Relaxed crystal structures

Pd4S (P-421c), relaxed in revTPSS:
{"group": "P-42_1c", "cell": {"a": 5.103, "c": 5.555}, "sites": [["Pd", "8e", 0.1437, 0.2671, 0.3425], ["S", "2a", 0, 0, 0]]}
